Li4RuO4 (I4/m)

This crystal was derived from Li4IrO4 (I4/m; itself a constructed crystal) by replacing Ir by Ru.

Method
r2SCAN: meta-GGA DFT, gave the structure
HSE06: hybrid DFT, relaxed for itself
PBEsol: plane-wave DFT, relaxed for itself

Computing times, on virtual CPUs of a shared AMD EPYC server
Method | k-points | One run
r2SCAN | 9×9×9 | 84 s on 1 CPU
PBEsol | 9×9×9 | 83 s on 1 CPU
r2SCAN (second run) | 9×9×9 | 40 s on 1 CPU
HSE06 | 9×9×9 | 2.7 min on 12 CPUs
One run is the wall time to compute the 9-atom cell from scratch, at fixed geometry with those k-points, plus any analysis of its bands, orbitals and charges, which differs between methods.

HSE06 tends to make a metal's bands too wide and its moments too large, so a GGA is often nearer to measurement. Bulk Li4RuO4 was computed with parallel spins. At its relaxed geometry under PBEsol, the lower of two antiparallel starts ends within 15 meV per magnetic atom, so the true order is left open.

Structure
data_Li4RuO4
_symmetry_space_group_name_H-M 'I4/m'
_symmetry_Int_Tables_number 87
_cell_length_a 7.557
_cell_length_b 7.557
_cell_length_c 3.198
_cell_angle_alpha 90
_cell_angle_beta 90
_cell_angle_gamma 90
loop_
_atom_site_label
_atom_site_fract_x
_atom_site_fract_y
_atom_site_fract_z
Li1 0.1569 0.3313 0
O1 0.2403 0.0795 0
Ru1 0 0 0

Properties
Property | Method and value
Formation energy (eV/atom) | r2SCAN gives −1.730, HSE06 gives −1.608, PBEsol gives −1.584
Spin moment per atom (μB) | r2SCAN gives 0.32, HSE06 gives 0.32, PBEsol gives 0.32
Volume per atom (Å³) | r2SCAN gives 10.14, HSE06 gives 10.12, PBEsol gives 10.12
Bulk modulus (GPa) | r2SCAN gives 80, PBEsol gives 76

It has no band gap in r2SCAN, and the states at the Fermi level are mainly O p and Ru d. It has none in HSE06 either. PBEsol+DMFT in the program w2dynamics has no result, as its Monte Carlo chains stayed in different states.

Stability
At 0 K, PBEsol finds no imaginary vibration at the zone centre, though the machine-learned potential SevenNet-l3i5 finds it unstable, with imaginary vibration in a supercell of 72 atoms (down to 105i cm⁻¹).